Relaxed structures: P63mc PbI2(0001) [4H polytype] on Imma MgB7(001)

7 cells of PbI2(0001) on 2 of MgB7(001), with [1-540] along [100]; the film is strained by −0.5% and −1.5% in the plane and +1.0% along its normal. The learned potential PET-MAD placed the film on the substrate, for up to three pairs of terminations. DFT then relaxed up to 6 Å on each side of the interface, with the rest of the substrate held and the rest of the film rigid, and the same atoms of each slab alone.

The interface (224 B, 56 I, 32 Mg and 28 Pb atoms), relaxed in r2SCAN+rVV10:
340
Lattice="-11.909 0 0 -5.9545 -10.416 0 0 0 57.6" pbc="T T F"
Mg -13.64 -7.812 6.923
Mg -7.685 -7.812 6.923
B -14.888 -9.621 7.527
B -8.933 -9.621 7.527
B -14.891 -6.004 7.524
B -8.936 -6.004 7.524
B -14.052 -4.56 7.692
B -9.781 -4.576 7.693
B -8.098 -4.56 7.692
B -3.826 -4.576 7.693
B -8.096 -0.651 7.692
B -2.141 -0.651 7.692
B -9.777 -0.634 7.691
B -3.823 -0.634 7.691
Mg -11.844 -2.628 7.784
Mg -5.889 -2.628 7.784
B -11.89 -8.644 8.155
B -5.936 -8.644 8.155
B -11.891 -6.979 8.155
B -5.936 -6.979 8.155
B -16.405 -9.562 8.438
B -10.451 -9.562 8.438
B -10.453 -6.063 8.441
B -4.499 -6.063 8.441
B -13.357 -9.596 8.457
B -7.403 -9.596 8.457
B -13.36 -6.029 8.46
B -7.406 -6.029 8.46
B -8.942 -3.456 8.765
B -2.988 -3.456 8.765
B -8.939 -1.752 8.765
B -2.985 -1.752 8.765
B -14.892 -8.667 9.051
B -8.937 -8.667 9.051
B -14.892 -6.959 9.051
B -8.937 -6.959 9.051
B -13.377 -4.391 9.277
B -10.446 -4.408 9.277
B -7.423 -4.391 9.277
B -4.492 -4.408 9.277
B -10.446 -0.803 9.273
B -7.423 -0.818 9.277
B -4.492 -0.803 9.273
B -1.469 -0.818 9.277
B -11.911 -3.687 9.849
B -5.957 -3.687 9.849
B -11.911 -1.525 9.843
B -5.957 -1.525 9.843
B -15.817 -9.736 10.18
B -13.959 -9.739 10.185
B -9.862 -9.736 10.18
B -8.004 -9.739 10.185
B -13.96 -5.886 10.187
B -9.86 -5.891 10.182
B -8.005 -5.886 10.187
B -3.905 -5.891 10.182
Mg -11.856 -7.814 10.301
Mg -5.902 -7.814 10.301
B -8.933 -4.376 10.326
B -2.979 -4.376 10.326
B -8.932 -0.834 10.327
B -2.978 -0.834 10.327
Mg -10.41 -2.603 10.929
Mg -7.452 -2.603 10.936
Mg -4.455 -2.603 10.929
Mg -1.498 -2.603 10.936
B -11.908 -4.344 11.518
B -5.954 -4.344 11.518
B -11.909 -0.865 11.515
B -5.955 -0.865 11.515
B -16.924 -9.755 11.617
B -12.85 -9.754 11.615
B -10.97 -9.755 11.617
B -6.895 -9.754 11.615
B -12.849 -5.871 11.614
B -10.969 -5.87 11.617
B -6.895 -5.871 11.614
B -5.015 -5.87 11.617
Mg -14.886 -7.812 11.841
Mg -8.932 -7.812 11.841
B -8.932 -3.732 12.005
B -2.977 -3.732 12.005
B -8.932 -1.476 12.005
B -2.977 -1.476 12.005
B -13.38 -4.394 12.577
B -10.438 -4.394 12.577
B -7.426 -4.394 12.577
B -4.483 -4.394 12.577
B -10.438 -0.815 12.577
B -7.426 -0.815 12.577
B -4.483 -0.815 12.577
B -1.471 -0.815 12.577
B -11.909 -8.683 12.74
B -5.955 -8.683 12.74
B -11.909 -6.941 12.74
B -5.955 -6.941 12.74
B -11.909 -3.475 13.136
B -5.955 -3.475 13.136
B -11.909 -1.733 13.136
B -5.954 -1.733 13.136
B -16.392 -9.601 13.3
B -13.38 -9.601 13.3
B -10.438 -9.601 13.3
B -7.426 -9.601 13.3
B -13.38 -6.022 13.3
B -10.438 -6.022 13.3
B -7.426 -6.022 13.3
B -4.483 -6.022 13.3
B -14.886 -8.94 13.872
B -8.932 -8.94 13.872
B -14.886 -6.684 13.872
B -8.932 -6.684 13.872
Mg -8.932 -2.604 14.035
Mg -2.977 -2.604 14.035
B -12.836 -4.542 14.26
B -10.982 -4.542 14.26
B -6.881 -4.542 14.26
B -5.027 -4.542 14.26
B -10.982 -0.666 14.26
B -6.881 -0.666 14.26
B -5.027 -0.666 14.26
B -0.927 -0.666 14.26
B -11.909 -9.555 14.365
B -5.955 -9.555 14.365
B -11.909 -6.069 14.365
B -5.954 -6.069 14.365
Mg -13.398 -7.812 14.961
Mg -10.42 -7.812 14.961
Mg -7.443 -7.812 14.961
Mg -4.466 -7.812 14.961
B -14.886 -9.555 15.558
B -8.932 -9.555 15.558
B -14.886 -6.069 15.558
B -8.932 -6.069 15.558
B -13.959 -4.542 15.663
B -9.859 -4.542 15.663
B -8.005 -4.542 15.663
B -3.904 -4.542 15.663
B -9.859 -0.666 15.663
B -8.005 -0.666 15.663
B -3.904 -0.666 15.663
B -2.05 -0.666 15.663
Mg -11.909 -2.604 15.888
Mg -5.954 -2.604 15.888
B -11.909 -8.94 16.051
B -5.955 -8.94 16.051
B -11.909 -6.684 16.051
B -5.955 -6.684 16.051
B -16.357 -9.601 16.623
B -13.415 -9.601 16.623
B -10.403 -9.601 16.623
B -7.461 -9.601 16.623
B -13.415 -6.022 16.623
B -10.403 -6.022 16.623
B -7.461 -6.022 16.623
B -4.448 -6.022 16.623
B -8.932 -3.475 16.786
B -2.977 -3.475 16.786
B -8.932 -1.733 16.786
B -2.977 -1.733 16.786
B -14.886 -8.683 17.183
B -8.932 -8.683 17.183
B -14.886 -6.941 17.183
B -8.932 -6.941 17.183
B -13.415 -4.394 17.346
B -10.403 -4.394 17.346
B -7.461 -4.394 17.346
B -4.448 -4.394 17.346
B -10.403 -0.815 17.346
B -7.461 -0.815 17.346
B -4.448 -0.815 17.346
B -1.506 -0.815 17.346
B -11.909 -3.732 17.918
B -5.955 -3.732 17.918
B -11.909 -1.476 17.918
B -5.955 -1.476 17.918
Mg -11.693 -7.801 18.105
Mg -5.756 -7.82 18.104
B -15.823 -9.76 18.3
B -13.948 -9.773 18.293
B -9.858 -9.769 18.308
B -8.003 -9.774 18.298
B -13.951 -5.857 18.288
B -9.859 -5.855 18.306
B -3.915 -5.858 18.304
B -8.004 -5.849 18.297
B -8.935 -4.329 18.413
B -2.978 -4.341 18.413
B -8.938 -0.866 18.414
B -2.978 -0.879 18.415
Mg -7.437 -2.609 19.046
Mg -4.472 -2.6 19.038
Mg -13.377 -2.6 19.062
Mg -10.441 -2.607 19.051
Mg -14.618 -7.808 19.607
Mg -8.653 -7.814 19.638
B -11.907 -4.37 19.617
B -5.96 -4.369 19.614
B -11.921 -0.835 19.627
B -5.951 -0.84 19.615
B -6.891 -9.751 19.716
B -16.945 -9.73 19.696
B -12.821 -9.739 19.704
B -10.977 -9.743 19.715
B -12.833 -5.885 19.689
B -10.983 -5.875 19.711
B -6.886 -5.875 19.711
B -5.042 -5.892 19.712
B -8.943 -3.695 20.139
B -2.977 -3.722 20.105
B -8.944 -1.486 20.103
B -2.975 -1.514 20.145
B -13.393 -4.441 20.657
B -10.414 -4.407 20.665
B -7.479 -4.409 20.68
B -4.462 -4.431 20.656
B -10.439 -0.767 20.659
B -7.457 -0.775 20.651
B -4.437 -0.809 20.684
B -1.512 -0.789 20.687
B -5.974 -8.656 20.772
B -11.915 -8.64 20.771
B -11.913 -6.962 20.772
B -5.97 -6.981 20.773
B -11.918 -3.486 21.236
B -5.964 -3.484 21.226
B -11.929 -1.713 21.247
B -5.971 -1.732 21.225
B -16.374 -9.503 21.394
B -13.442 -9.493 21.401
B -10.412 -9.532 21.448
B -7.467 -9.515 21.442
B -13.415 -6.124 21.395
B -10.411 -6.083 21.424
B -7.466 -6.107 21.446
B -4.438 -6.127 21.413
B -14.893 -8.642 21.681
B -8.921 -8.632 21.746
B -14.874 -6.985 21.691
B -8.933 -6.981 21.737
B -6.718 -4.713 22.163
B -11.072 -4.645 22.25
B -5.22 -0.51 22.16
B -11.966 -9.503 22.328
B -5.942 -9.492 22.347
B -5.929 -6.133 22.338
B -12.778 -4.684 22.289
B -5.091 -4.664 22.307
B -11.068 -0.524 22.297
B -6.844 -0.539 22.303
B -0.864 -0.535 22.279
B -11.944 -6.12 22.354
Mg -2.973 -3.558 22.424
Mg -8.962 -1.605 22.419
Mg -10.471 -7.787 23.238
Mg -16.276 -7.847 23.338
I -9.682 -3.95 23.97
I -2.201 -1.248 24.074
I -14.656 -5.894 25.43
I -15.328 -10.059 25.503
I -7.031 -7.074 25.588
I -5.999 -2.744 25.564
I -10.995 -8.448 25.927
Pb -11.864 -3.865 27.067
Pb -6.211 -9.598 27.299
Pb -5.081 -5.133 27.395
Pb -13.772 -8.18 27.497
Pb -8.694 -2.542 27.454
Pb -4.228 -0.845 27.567
Pb -9.397 -6.118 27.703
I -4.557 -7.889 29.245
I -11.192 -1.728 29.205
I -12.133 -5.921 29.329
I -3.362 -3.258 29.257
I -6.644 -0.242 29.285
I -8.501 -9.26 29.374
I -7.562 -4.46 29.561
I -15.344 -10.103 32.664
I -11.09 -8.615 32.664
I -6.837 -7.127 32.664
I -14.493 -5.639 32.664
I -10.24 -4.151 32.664
I -5.987 -2.663 32.664
I -1.733 -1.175 32.664
Pb -8.53 -9.117 34.572
Pb -16.186 -7.629 34.572
Pb -11.932 -6.141 34.572
Pb -7.679 -4.653 34.572
Pb -3.426 -3.165 34.572
Pb -11.082 -1.677 34.572
Pb -6.829 -0.189 34.572
I -5.97 -9.618 36.479
I -13.626 -8.13 36.479
I -9.373 -6.642 36.479
I -5.119 -5.154 36.479
I -12.775 -3.666 36.479
I -8.522 -2.178 36.479
I -4.269 -0.69 36.479
I -15.329 -10.118 39.796
I -11.076 -8.63 39.796
I -6.822 -7.142 39.796
I -14.478 -5.654 39.796
I -10.225 -4.166 39.796
I -5.972 -2.678 39.796
I -1.718 -1.19 39.796
Pb -5.98 -9.616 41.706
Pb -13.636 -8.128 41.706
Pb -9.383 -6.64 41.706
Pb -5.129 -5.152 41.706
Pb -12.785 -3.664 41.706
Pb -8.532 -2.176 41.706
Pb -4.279 -0.688 41.706
I -8.541 -9.114 43.615
I -16.197 -7.626 43.615
I -11.944 -6.138 43.615
I -7.691 -4.65 43.615
I -3.437 -3.162 43.615
I -11.093 -1.674 43.615
I -6.84 -0.186 43.615
I -15.36 -10.098 46.951
I -11.107 -8.61 46.951
I -6.854 -7.122 46.951
I -14.509 -5.634 46.951
I -10.256 -4.146 46.951
I -6.003 -2.658 46.951
I -1.75 -1.17 46.951
Pb -8.543 -9.112 48.855
Pb -16.199 -7.624 48.855
Pb -11.946 -6.136 48.855
Pb -7.693 -4.648 48.855
Pb -3.439 -3.16 48.855
Pb -11.095 -1.672 48.855
Pb -6.842 -0.184 48.855
I -5.983 -9.614 50.765
I -13.639 -8.126 50.765
I -9.386 -6.638 50.765
I -5.133 -5.15 50.765
I -12.788 -3.662 50.765
I -8.535 -2.174 50.765
I -4.282 -0.686 50.765

The strained slab of P63mc PbI2(0001) [4H polytype] alone (56 I and 28 Pb atoms), relaxed in r2SCAN+rVV10:
84
Lattice="-11.909 0 0 -5.9545 -10.416 0 0 0 38.4" pbc="T T F"
I -15.284 -10.121 6.573
I -11.028 -8.635 6.571
I -6.777 -7.144 6.569
I -14.425 -5.655 6.573
I -10.175 -4.17 6.571
I -5.921 -2.681 6.57
I -1.666 -1.193 6.572
Pb -5.933 -9.616 8.481
Pb -13.587 -8.133 8.481
Pb -9.334 -6.646 8.482
Pb -5.08 -5.156 8.479
Pb -12.733 -3.667 8.485
Pb -8.481 -2.179 8.481
Pb -4.229 -0.691 8.481
I -8.495 -9.117 10.387
I -16.15 -7.626 10.386
I -11.898 -6.143 10.388
I -7.644 -4.654 10.386
I -3.39 -3.163 10.39
I -11.043 -1.67 10.387
I -6.791 -0.19 10.388
I -15.317 -10.095 13.731
I -11.063 -8.607 13.731
I -6.81 -7.119 13.731
I -14.466 -5.631 13.731
I -10.213 -4.143 13.731
I -5.96 -2.655 13.731
I -1.706 -1.167 13.731
Pb -8.503 -9.109 15.638
Pb -16.159 -7.621 15.638
Pb -11.906 -6.133 15.638
Pb -7.652 -4.645 15.638
Pb -3.399 -3.157 15.638
Pb -11.055 -1.669 15.638
Pb -6.802 -0.181 15.638
I -5.943 -9.61 17.546
I -13.599 -8.122 17.546
I -9.346 -6.634 17.546
I -5.093 -5.146 17.546
I -12.748 -3.658 17.546
I -8.495 -2.17 17.546
I -4.242 -0.682 17.546
I -15.302 -10.11 20.862
I -11.049 -8.622 20.862
I -6.795 -7.134 20.862
I -14.451 -5.646 20.862
I -10.198 -4.158 20.862
I -5.945 -2.67 20.862
I -1.692 -1.182 20.862
Pb -5.953 -9.608 22.773
Pb -13.609 -8.12 22.773
Pb -9.356 -6.632 22.773
Pb -5.102 -5.144 22.773
Pb -12.758 -3.656 22.773
Pb -8.505 -2.168 22.773
Pb -4.252 -0.68 22.773
I -8.514 -9.106 24.681
I -16.17 -7.618 24.681
I -11.917 -6.13 24.681
I -7.664 -4.642 24.681
I -3.411 -3.154 24.681
I -11.066 -1.666 24.681
I -6.813 -0.178 24.681
I -15.333 -10.09 28.018
I -11.08 -8.602 28.018
I -6.827 -7.114 28.018
I -14.483 -5.626 28.018
I -10.229 -4.138 28.018
I -5.976 -2.65 28.018
I -1.723 -1.162 28.018
Pb -8.517 -9.104 29.921
Pb -16.172 -7.616 29.921
Pb -11.919 -6.128 29.921
Pb -7.666 -4.64 29.921
Pb -3.413 -3.152 29.921
Pb -11.068 -1.664 29.921
Pb -6.815 -0.176 29.921
I -5.956 -9.606 31.831
I -13.612 -8.118 31.831
I -9.359 -6.63 31.831
I -5.106 -5.142 31.831
I -12.761 -3.654 31.831
I -8.508 -2.166 31.831
I -4.255 -0.678 31.831
